Relaxed structures from a DFT study of RuO4 adsorbed on Al-terminated RuAl(100) precovered with 2.8 CH3CH(CH2)CH3 per nm²

They can include metastable forms and reference structures, such as a clean host or a free molecule. Learned potentials proposed many of the starting structures, and made any amorphous part.

A slab (Al48C12H27O4Ru37), relaxed in rev-vdW-DF2 with the first 48 atoms held:
128
Lattice="10.7907 0 0 -4.1503 9.9606 0 0 0 27.5" pbc="T T F"
Al 0 0 6
Al 4.15 0.83 6
Al 8.3 1.66 6
Al 1.66 2.49 6
Al 5.81 3.32 6
Al -0.83 4.15 6
Al 3.32 4.98 6
Al 7.471 5.81 6
Al 0.83 6.64 6
Al 4.98 7.471 6
Al -1.66 8.3 6
Al 2.49 9.131 6
Ru 2.075 0.415 7.496
Ru 6.225 1.245 7.496
Ru -0.415 2.075 7.496
Ru 3.735 2.905 7.496
Ru 7.886 3.735 7.496
Ru 1.245 4.565 7.496
Ru 5.395 5.395 7.496
Ru -1.245 6.225 7.496
Ru 2.905 7.056 7.496
Ru 7.055 7.886 7.496
Ru 0.415 8.716 7.496
Ru 4.565 9.546 7.496
Al 0 0 8.993
Al 4.15 0.83 8.993
Al 8.3 1.66 8.993
Al 1.66 2.49 8.993
Al 5.81 3.32 8.993
Al -0.83 4.15 8.993
Al 3.32 4.98 8.993
Al 7.471 5.81 8.993
Al 0.83 6.64 8.993
Al 4.98 7.471 8.993
Al -1.66 8.3 8.993
Al 2.49 9.131 8.993
Ru 2.075 0.415 10.489
Ru 6.225 1.245 10.489
Ru -0.415 2.075 10.489
Ru 3.735 2.905 10.489
Ru 7.886 3.735 10.489
Ru 1.245 4.565 10.489
Ru 5.395 5.395 10.489
Ru -1.245 6.225 10.489
Ru 2.905 7.056 10.489
Ru 7.055 7.886 10.489
Ru 0.415 8.716 10.489
Ru 4.565 9.546 10.489
Al 4.106 0.856 11.932
Al 2.529 9.101 11.93
Al 8.24 1.661 11.997
Al 1.589 2.538 11.961
Al 5.834 3.26 11.993
Al -0.859 4.18 12.03
Al 3.322 4.985 11.957
Al 0.797 6.695 12.005
Al 5.058 7.422 11.967
Al -1.601 8.299 12.001
Al 6.64 9.952 11.963
Al 7.512 5.79 12.054
Ru 2.009 0.453 13.425
Ru 3.675 2.949 13.417
Ru 2.964 7.018 13.424
Ru 4.622 9.505 13.423
Ru 6.11 1.069 13.484
Ru -0.537 2.04 13.542
Ru 5.428 5.264 13.531
Ru 0.525 8.886 13.492
Ru 1.243 4.702 13.556
Ru 7.195 7.907 13.574
Ru 7.827 3.658 13.652
Ru -1.212 6.316 13.689
Al 1.51 2.596 14.683
Al 5.139 7.36 14.679
Al -0.844 4.165 14.841
Al 8.134 1.466 14.977
Al 5.688 3.093 14.97
Al 3.347 4.977 15.04
Al 0.947 6.868 14.994
Al -1.502 8.507 15.004
Al 6.622 9.949 15.046
Al 7.475 5.771 15.123
Al 3.643 1.176 15.174
Al 3.008 8.791 15.191
Ru 5.396 0.005 16.117
O 7.459 0.339 16.257
O 4.909 2.037 16.251
O 1.747 7.927 16.262
O -0.824 9.65 16.265
H -1.312 4.523 16.929
C 0.073 0.261 17.035
H 1.858 2.873 17.02
C 3.488 5.118 17.037
C 7.449 5.344 17.099
H 5.104 7.937 17.129
H 1 0.853 17.155
H 6.73 4.505 17.182
H 3.785 6.171 17.201
H 10.035 0.926 17.35
H 4.342 4.505 17.386
H 1.374 5.281 17.464
H -1.109 6.929 17.597
H -3.269 8.3 17.589
C -2.011 4.935 17.735
H 7.005 6.163 17.689
C 2.272 4.818 17.923
C 2.024 3.318 18.026
C 6.79 9.027 17.994
C 5.439 8.329 18.113
H 8.167 2.906 18.269
C -1.286 6.134 18.341
H 2.898 2.792 18.445
H 4.655 9.03 18.443
H 1.135 3.072 18.628
C 8.629 3.789 18.739
H -0.316 5.854 18.774
H 5.465 7.471 18.804
H -1.903 6.571 19.143
H -1.191 3.488 19.164
C 2.44 5.429 19.319
H 2.533 6.524 19.253
H -2.494 9.906 19.3
C -3.494 9.453 19.377
H 7.974 4.105 19.568
H -0.024 0.238 19.822
H 3.352 5.036 19.798
H 1.587 5.195 19.977
H -3.432 8.597 20.069

A slab (Al48C12H27O4Ru37), relaxed in rev-vdW-DF2 with the first 48 atoms held:
128
Lattice="10.7907 0 0 -4.1503 9.9606 0 0 0 27.5" pbc="T T F"
Al 0 0 6
Al 4.15 0.83 6
Al 8.3 1.66 6
Al 1.66 2.49 6
Al 5.81 3.32 6
Al -0.83 4.15 6
Al 3.32 4.98 6
Al 7.471 5.81 6
Al 0.83 6.64 6
Al 4.98 7.471 6
Al -1.66 8.3 6
Al 2.49 9.131 6
Ru 2.075 0.415 7.496
Ru 6.225 1.245 7.496
Ru -0.415 2.075 7.496
Ru 3.735 2.905 7.496
Ru 7.886 3.735 7.496
Ru 1.245 4.565 7.496
Ru 5.395 5.395 7.496
Ru -1.245 6.225 7.496
Ru 2.905 7.056 7.496
Ru 7.055 7.886 7.496
Ru 0.415 8.716 7.496
Ru 4.565 9.546 7.496
Al 0 0 8.993
Al 4.15 0.83 8.993
Al 8.3 1.66 8.993
Al 1.66 2.49 8.993
Al 5.81 3.32 8.993
Al -0.83 4.15 8.993
Al 3.32 4.98 8.993
Al 7.471 5.81 8.993
Al 0.83 6.64 8.993
Al 4.98 7.471 8.993
Al -1.66 8.3 8.993
Al 2.49 9.131 8.993
Ru 2.075 0.415 10.489
Ru 6.225 1.245 10.489
Ru -0.415 2.075 10.489
Ru 3.735 2.905 10.489
Ru 7.886 3.735 10.489
Ru 1.245 4.565 10.489
Ru 5.395 5.395 10.489
Ru -1.245 6.225 10.489
Ru 2.905 7.056 10.489
Ru 7.055 7.886 10.489
Ru 0.415 8.716 10.489
Ru 4.565 9.546 10.489
Al 4.118 0.841 11.904
Al 2.521 9.1 11.901
Al 0.006 0.016 11.981
Al 8.268 1.648 11.996
Al 1.564 2.547 11.994
Al 5.823 3.27 11.995
Al -0.871 4.175 12.039
Al 3.305 4.979 11.974
Al 7.508 5.789 12.004
Al 0.829 6.692 12.001
Al 5.062 7.415 11.984
Al -1.611 8.318 12.009
Ru 6.131 1.059 13.447
Ru 3.662 2.862 13.429
Ru 4.566 9.463 13.439
Ru 2.091 0.514 13.478
Ru 5.426 5.288 13.543
Ru 2.984 7.092 13.457
Ru 0.538 8.894 13.498
Ru -0.535 2.107 13.59
Ru 7.829 3.623 13.637
Ru 1.167 4.671 13.577
Ru -1.162 6.321 13.644
Ru 7.16 7.902 13.552
Al 0.001 0.025 14.72
Al 3.301 4.971 14.706
Al 7.525 5.774 14.77
Al 1.458 2.658 14.885
Al 5.679 3.062 14.912
Al 5.207 7.321 14.895
Al 8.136 1.422 14.963
Al 0.969 6.862 14.971
Al -1.498 8.506 14.964
Al -0.94 4.201 15.137
Al 3.239 8.556 15.619
Al 3.305 1.299 15.7
Ru 1.219 9.904 15.883
O 7.409 0.3 16.239
O 4.932 1.952 16.177
O 1.685 7.9 16.307
O -0.811 9.551 16.317
C 2.04 2.445 17.036
H 0.997 2.826 17.042
C 4.734 7.452 16.982
H 6.164 9.884 17.035
H 3.748 3.8 17.114
H 4.561 6.361 17.074
H 6.952 3.811 17.216
C -1.162 4.32 17.155
H 8.979 2.237 17.258
H -1.717 5.261 17.349
H 6.888 7.477 17.275
H 3.865 7.865 17.544
H 1.926 1.501 17.608
H -0.174 4.508 17.6
H 1.778 5.275 17.555
C 2.959 3.435 17.811
C 5.983 7.83 17.811
C 8.928 3.156 17.887
C 6.11 9.339 18.001
C 7.45 3.454 18.134
C 2.249 4.678 18.352
H 6.902 2.567 18.485
H 5.228 9.747 18.52
H 4.233 1.835 18.6
H -3.777 9.599 18.572
H 7.353 4.252 18.89
H 2.975 5.333 18.86
C 3.68 2.715 18.956
H -0.145 2.486 19.078
H 1.472 4.41 19.083
H 5.869 6.042 19.061
C 9.602 2.803 19.22
C 5.953 7.133 19.176
H 4.398 3.389 19.45
H 9.068 1.988 19.735
H 2.947 2.388 19.712
H 6.867 7.346 19.754
H 5.088 7.478 19.766
H -1.187 3.681 19.886

A slab (Al48C12H27O4Ru37), relaxed in rev-vdW-DF2 with the first 48 atoms held:
128
Lattice="10.7907 0 0 -4.1503 9.9606 0 0 0 27.5" pbc="T T F"
Al 0 0 6
Al 4.15 0.83 6
Al 8.3 1.66 6
Al 1.66 2.49 6
Al 5.81 3.32 6
Al -0.83 4.15 6
Al 3.32 4.98 6
Al 7.471 5.81 6
Al 0.83 6.64 6
Al 4.98 7.471 6
Al -1.66 8.3 6
Al 2.49 9.131 6
Ru 2.075 0.415 7.496
Ru 6.225 1.245 7.496
Ru -0.415 2.075 7.496
Ru 3.735 2.905 7.496
Ru 7.886 3.735 7.496
Ru 1.245 4.565 7.496
Ru 5.395 5.395 7.496
Ru -1.245 6.225 7.496
Ru 2.905 7.056 7.496
Ru 7.055 7.886 7.496
Ru 0.415 8.716 7.496
Ru 4.565 9.546 7.496
Al 0 0 8.993
Al 4.15 0.83 8.993
Al 8.3 1.66 8.993
Al 1.66 2.49 8.993
Al 5.81 3.32 8.993
Al -0.83 4.15 8.993
Al 3.32 4.98 8.993
Al 7.471 5.81 8.993
Al 0.83 6.64 8.993
Al 4.98 7.471 8.993
Al -1.66 8.3 8.993
Al 2.49 9.131 8.993
Ru 2.075 0.415 10.489
Ru 6.225 1.245 10.489
Ru -0.415 2.075 10.489
Ru 3.735 2.905 10.489
Ru 7.886 3.735 10.489
Ru 1.245 4.565 10.489
Ru 5.395 5.395 10.489
Ru -1.245 6.225 10.489
Ru 2.905 7.056 10.489
Ru 7.055 7.886 10.489
Ru 0.415 8.716 10.489
Ru 4.565 9.546 10.489
Al 4.111 0.854 11.93
Al 2.533 9.098 11.932
Al 0.001 0.009 11.96
Al 8.238 1.656 11.993
Al 1.582 2.545 11.969
Al 5.839 3.262 11.997
Al 3.308 4.977 11.961
Al 7.508 5.792 12.023
Al 0.806 6.694 12.002
Al 5.05 7.425 11.96
Al -1.596 8.292 12.004
Al -0.862 4.183 12.054
Ru 2.02 0.456 13.422
Ru 3.676 2.942 13.419
Ru 2.966 7.007 13.427
Ru 4.629 9.506 13.422
Ru 6.112 1.068 13.484
Ru -0.554 2.063 13.544
Ru 5.402 5.267 13.53
Ru 7.182 7.936 13.548
Ru 0.533 8.882 13.493
Ru 1.209 4.703 13.578
Ru 7.848 3.644 13.658
Ru -1.176 6.295 13.688
Al 1.499 2.595 14.679
Al 5.139 7.367 14.681
Al 7.479 5.798 14.804
Al -0.006 0.024 15.036
Al 8.136 1.453 14.985
Al 5.699 3.093 14.968
Al 3.313 4.955 15.049
Al 0.957 6.864 15.009
Al -1.493 8.498 14.993
Al 3.646 1.18 15.185
Al -0.876 4.163 15.157
Al 3.009 8.783 15.183
Ru 1.254 9.96 16.115
O 4.924 2.035 16.25
O 7.469 0.319 16.26
O 1.752 7.927 16.27
O -0.818 9.646 16.258
C 0.125 0.162 17.034
C 3.588 5.13 17.031
H 7.549 5.601 17.052
H 5.203 7.848 17.081
H 0.985 0.839 17.197
H 2.103 2.773 17.155
H 7.841 3.074 17.154
C -0.973 4 17.166
H 3.784 6.212 17.153
H 4.536 4.62 17.296
H -3.12 8.171 17.333
H 10.026 0.699 17.415
H -0.292 3.172 17.429
H -0.533 4.903 17.632
H 1.542 5.143 17.706
C 8.447 3.735 17.814
C 6.975 8.853 17.872
C 2.51 4.728 18.044
C 7.663 5.029 18.004
C 2.377 3.211 18.139
C 5.654 8.116 18.061
H 3.334 2.744 18.423
H 6.647 4.854 18.389
H 5.763 7.182 18.631
H 4.91 8.757 18.563
H 8.194 5.713 18.687
H 1.599 2.904 18.854
H 9.08 2.044 19.037
H -2.188 9.644 19.079
C 8.569 3.01 19.16
C -3.168 9.165 19.225
C 2.795 5.322 19.429
H 2.851 6.42 19.377
H 7.58 2.817 19.605
H 3.758 4.95 19.817
H -3.021 8.252 19.825
H -3.804 9.854 19.805
H 9.156 3.615 19.871
H 2.011 5.052 20.153

A slab (Al48C12H27O4Ru37), relaxed in rev-vdW-DF2 with the first 48 atoms held:
128
Lattice="10.7907 0 0 -4.1503 9.9606 0 0 0 27.5" pbc="T T F"
Al 0 0 6
Al 4.15 0.83 6
Al 8.3 1.66 6
Al 1.66 2.49 6
Al 5.81 3.32 6
Al -0.83 4.15 6
Al 3.32 4.98 6
Al 7.471 5.81 6
Al 0.83 6.64 6
Al 4.98 7.471 6
Al -1.66 8.3 6
Al 2.49 9.131 6
Ru 2.075 0.415 7.496
Ru 6.225 1.245 7.496
Ru -0.415 2.075 7.496
Ru 3.735 2.905 7.496
Ru 7.886 3.735 7.496
Ru 1.245 4.565 7.496
Ru 5.395 5.395 7.496
Ru -1.245 6.225 7.496
Ru 2.905 7.056 7.496
Ru 7.055 7.886 7.496
Ru 0.415 8.716 7.496
Ru 4.565 9.546 7.496
Al 0 0 8.993
Al 4.15 0.83 8.993
Al 8.3 1.66 8.993
Al 1.66 2.49 8.993
Al 5.81 3.32 8.993
Al -0.83 4.15 8.993
Al 3.32 4.98 8.993
Al 7.471 5.81 8.993
Al 0.83 6.64 8.993
Al 4.98 7.471 8.993
Al -1.66 8.3 8.993
Al 2.49 9.131 8.993
Ru 2.075 0.415 10.489
Ru 6.225 1.245 10.489
Ru -0.415 2.075 10.489
Ru 3.735 2.905 10.489
Ru 7.886 3.735 10.489
Ru 1.245 4.565 10.489
Ru 5.395 5.395 10.489
Ru -1.245 6.225 10.489
Ru 2.905 7.056 10.489
Ru 7.055 7.886 10.489
Ru 0.415 8.716 10.489
Ru 4.565 9.546 10.489
Al 4.117 0.846 11.901
Al 2.52 9.104 11.898
Al 0.004 0.013 11.975
Al 8.262 1.647 11.996
Al 1.567 2.552 12
Al 5.822 3.275 11.998
Al -0.866 4.179 12.039
Al 3.302 4.982 11.977
Al 7.508 5.79 12.007
Al 0.829 6.682 12.008
Al 5.063 7.413 11.985
Al -1.609 8.307 12.01
Ru 3.665 2.869 13.435
Ru 4.561 9.462 13.432
Ru 2.087 0.506 13.456
Ru 6.109 1.058 13.461
Ru 5.422 5.298 13.55
Ru 2.987 7.098 13.459
Ru 0.541 8.886 13.477
Ru -0.529 2.104 13.578
Ru 7.835 3.628 13.623
Ru 1.165 4.662 13.601
Ru 7.161 7.9 13.556
Ru -1.163 6.309 13.662
Al -0.002 0.021 14.705
Al 3.3 4.978 14.709
Al 7.52 5.767 14.779
Al 8.135 1.434 14.936
Al 1.456 2.643 14.924
Al 5.693 3.08 14.922
Al 5.214 7.337 14.914
Al 0.972 6.868 14.974
Al -1.491 8.507 14.951
Al -0.943 4.184 15.155
Al 3.4 1.345 15.621
Al 3.256 8.605 15.616
Ru 1.252 9.949 15.899
O 4.978 2.011 16.24
O 7.438 0.348 16.253
O 1.693 7.934 16.285
O -0.784 9.589 16.258
H 10.195 0.171 16.933
C 1.965 2.277 17.027
H 3.968 4.343 17.014
H 7.532 5.74 16.97
C 4.73 7.573 17.005
H 0.932 1.897 17.146
H 7.662 3.163 17.097
H 4.769 6.471 17.107
C -1.135 4.027 17.173
H 2.526 1.458 17.535
H -0.528 3.15 17.451
H 1.509 4.342 17.485
H 3.753 7.778 17.502
H 6.805 7.829 17.568
H -0.657 4.891 17.677
C 8.254 3.819 17.77
C 2.128 3.533 17.913
C 7.509 5.137 17.906
C 5.817 8.176 17.925
C 5.839 9.701 17.936
C 3.563 4.051 18.001
H 9.014 0.15 18.236
H 6.452 4.994 18.175
H 4.248 3.282 18.391
H -0.019 0.117 18.612
H 3.606 4.938 18.652
H 7.987 5.781 18.664
H 8.782 2.152 19.076
C 8.285 3.13 19.14
H 0.585 2.887 19.333
C 1.623 3.247 19.334
H 5.567 6.595 19.429
C 5.621 7.69 19.369
H 7.267 2.966 19.53
H 2.251 2.475 19.811
H 4.681 8.096 19.776
H 8.838 3.745 19.87
H 1.666 4.153 19.96
H 6.444 8.028 20.018

A slab (Al48C12H27O4Ru37), relaxed in rev-vdW-DF2 with the first 48 atoms held:
128
Lattice="10.7907 0 0 -4.1503 9.9606 0 0 0 27.5" pbc="T T F"
Al 0 0 6
Al 4.15 0.83 6
Al 8.3 1.66 6
Al 1.66 2.49 6
Al 5.81 3.32 6
Al -0.83 4.15 6
Al 3.32 4.98 6
Al 7.471 5.81 6
Al 0.83 6.64 6
Al 4.98 7.471 6
Al -1.66 8.3 6
Al 2.49 9.131 6
Ru 2.075 0.415 7.496
Ru 6.225 1.245 7.496
Ru -0.415 2.075 7.496
Ru 3.735 2.905 7.496
Ru 7.886 3.735 7.496
Ru 1.245 4.565 7.496
Ru 5.395 5.395 7.496
Ru -1.245 6.225 7.496
Ru 2.905 7.056 7.496
Ru 7.055 7.886 7.496
Ru 0.415 8.716 7.496
Ru 4.565 9.546 7.496
Al 0 0 8.993
Al 4.15 0.83 8.993
Al 8.3 1.66 8.993
Al 1.66 2.49 8.993
Al 5.81 3.32 8.993
Al -0.83 4.15 8.993
Al 3.32 4.98 8.993
Al 7.471 5.81 8.993
Al 0.83 6.64 8.993
Al 4.98 7.471 8.993
Al -1.66 8.3 8.993
Al 2.49 9.131 8.993
Ru 2.075 0.415 10.489
Ru 6.225 1.245 10.489
Ru -0.415 2.075 10.489
Ru 3.735 2.905 10.489
Ru 7.886 3.735 10.489
Ru 1.245 4.565 10.489
Ru 5.395 5.395 10.489
Ru -1.245 6.225 10.489
Ru 2.905 7.056 10.489
Ru 7.055 7.886 10.489
Ru 0.415 8.716 10.489
Ru 4.565 9.546 10.489
Al 4.112 0.854 11.922
Al 2.536 9.101 11.934
Al 8.229 1.653 11.996
Al 1.587 2.539 11.957
Al 5.844 3.269 12.004
Al -0.876 4.182 12.045
Al 3.319 4.98 11.962
Al 7.506 5.791 12.033
Al 0.807 6.707 11.997
Al 5.056 7.422 11.973
Al -1.603 8.288 12.007
Al -4.149 9.959 11.961
Ru 2.023 0.454 13.416
Ru 3.679 2.935 13.413
Ru 2.971 7.014 13.428
Ru 4.634 9.502 13.435
Ru 6.104 1.07 13.488
Ru -0.554 2.06 13.515
Ru 1.202 4.698 13.522
Ru 0.528 8.893 13.487
Ru 5.403 5.267 13.556
Ru 7.175 7.929 13.568
Ru 7.854 3.642 13.682
Ru -1.169 6.291 13.695
Al 1.494 2.599 14.654
Al 5.138 7.357 14.731
Al 7.493 5.794 14.829
Al 0.008 0.026 15.035
Al 8.131 1.455 14.982
Al 5.694 3.093 14.983
Al 3.289 4.956 15.009
Al 0.966 6.879 14.984
Al -1.494 8.497 14.99
Al -0.835 4.165 15.144
Al 3.618 1.186 15.203
Al 3.027 8.792 15.205
Ru 5.397 0.01 16.104
O 7.459 0.339 16.268
O 4.893 2.042 16.256
O 1.752 7.942 16.255
O -0.823 9.642 16.256
C -0.04 0.365 17.012
C 3.129 4.987 17.011
H 10.007 1.173 17.121
C -0.922 3.927 17.139
H 4.491 6.685 17.062
H 9.251 3.013 17.249
H 2.1 5.326 17.224
H 0.932 0.826 17.288
H 5.868 4.603 17.318
H 3.195 3.944 17.376
H -0.219 6.657 17.386
H -3.029 7.786 17.359
H 8.373 5.468 17.456
H 0.065 3.653 17.562
H 5.428 8.615 17.624
C 4.133 5.869 17.758
C -1.551 5.025 18.008
C 6.261 9.23 18.028
C 5.367 5.078 18.18
C -0.561 6.149 18.302
C -3.33 8.322 18.277
H 2.667 7.224 18.626
H -2.46 8.913 18.605
H 6.105 5.717 18.685
H 0.333 5.744 18.805
H 5.082 4.265 18.868
C 3.503 6.589 18.953
H -0.996 6.92 18.954
H 7.247 7.565 19.048
H 7.938 3.665 19.123
H 9.007 0.483 19.174
C 8.692 4.443 19.317
C 5.767 9.848 19.342
H 4.237 7.221 19.477
H 3.117 5.847 19.672
H -0.102 0.553 19.763
H -1.278 3.979 19.889
H 8.234 5.219 19.95
H 5.538 9.076 20.095

A slab (Al48C12H27Ru36), relaxed in rev-vdW-DF2 with the first 48 atoms held:
123
Lattice="10.7907 0 0 -4.1503 9.9606 0 0 0 27.5" pbc="T T F"
Al 0 0 6
Al 4.15 0.83 6
Al 8.3 1.66 6
Al 1.66 2.49 6
Al 5.81 3.32 6
Al -0.83 4.15 6
Al 3.32 4.98 6
Al 7.471 5.81 6
Al 0.83 6.64 6
Al 4.98 7.471 6
Al -1.66 8.3 6
Al 2.49 9.131 6
Ru 2.075 0.415 7.496
Ru 6.225 1.245 7.496
Ru -0.415 2.075 7.496
Ru 3.735 2.905 7.496
Ru 7.886 3.735 7.496
Ru 1.245 4.565 7.496
Ru 5.395 5.395 7.496
Ru -1.245 6.225 7.496
Ru 2.905 7.056 7.496
Ru 7.055 7.886 7.496
Ru 0.415 8.716 7.496
Ru 4.565 9.546 7.496
Al 0 0 8.993
Al 4.15 0.83 8.993
Al 8.3 1.66 8.993
Al 1.66 2.49 8.993
Al 5.81 3.32 8.993
Al -0.83 4.15 8.993
Al 3.32 4.98 8.993
Al 7.471 5.81 8.993
Al 0.83 6.64 8.993
Al 4.98 7.471 8.993
Al -1.66 8.3 8.993
Al 2.49 9.131 8.993
Ru 2.075 0.415 10.489
Ru 6.225 1.245 10.489
Ru -0.415 2.075 10.489
Ru 3.735 2.905 10.489
Ru 7.886 3.735 10.489
Ru 1.245 4.565 10.489
Ru 5.395 5.395 10.489
Ru -1.245 6.225 10.489
Ru 2.905 7.056 10.489
Ru 7.055 7.886 10.489
Ru 0.415 8.716 10.489
Ru 4.565 9.546 10.489
Al 4.142 0.831 11.972
Al 8.297 1.666 11.969
Al 1.66 2.493 11.968
Al 5.814 3.321 11.967
Al -0.815 4.152 11.978
Al 3.326 4.985 11.99
Al 7.465 5.828 12
Al 0.816 6.639 11.978
Al 4.983 7.476 11.98
Al -1.664 8.29 11.98
Al 2.5 9.121 11.975
Al 6.64 9.945 11.995
Ru 2.051 0.406 13.516
Ru 6.218 1.232 13.517
Ru -0.41 2.054 13.512
Ru 3.733 2.925 13.51
Ru 7.894 3.766 13.51
Ru 1.276 4.577 13.531
Ru 5.398 5.397 13.518
Ru -1.276 6.207 13.548
Ru 2.9 7.028 13.531
Ru 0.419 8.72 13.526
Ru 4.586 9.564 13.529
Ru 7.056 7.89 13.566
Al 4.116 0.85 14.783
Al 8.297 1.691 14.774
Al 1.663 2.493 14.766
Al 5.817 3.325 14.756
Al -0.804 4.128 14.798
Al 0.81 6.63 14.8
Al 4.978 7.469 14.775
Al -1.663 8.297 14.796
Al 2.519 9.11 14.789
Al 10.779 0.005 15.091
Al 3.358 4.972 15.078
Al 7.437 5.81 15.086
C 0.089 0.338 17.085
H -1.425 4.515 17.054
H 6.672 4.533 17.124
C 3.515 5.074 17.089
C 7.371 5.394 17.069
H 1.031 0.911 17.209
H 1.399 3.284 17.174
H 4.126 5.979 17.274
H 4.927 8.214 17.267
H 10.077 1.049 17.376
H 1.487 5.766 17.408
H 4.142 4.234 17.454
H -1.193 6.977 17.489
H 6.864 6.195 17.638
H -3.383 8.339 17.675
C 8.67 5.02 17.788
C 2.245 5.145 17.945
C 1.645 3.756 18.144
C 6.744 9.131 18.079
C 5.349 8.531 18.24
C -1.392 6.26 18.304
H 7.996 3.079 18.523
H 2.362 3.095 18.658
H 0.715 3.776 18.733
H 4.652 9.282 18.654
H -0.431 6.006 18.774
C 8.441 4.008 18.915
H 5.344 7.654 18.905
H -2.012 6.776 19.055
H 2.86 6.846 19.169
C 2.498 5.816 19.301
H -1.415 3.746 19.436
C -3.491 9.545 19.446
H -2.461 9.924 19.353
H 7.741 4.425 19.658
H 0.045 0.389 19.882
H 3.268 5.259 19.86
H 1.588 5.849 19.923
H -3.482 8.703 20.158
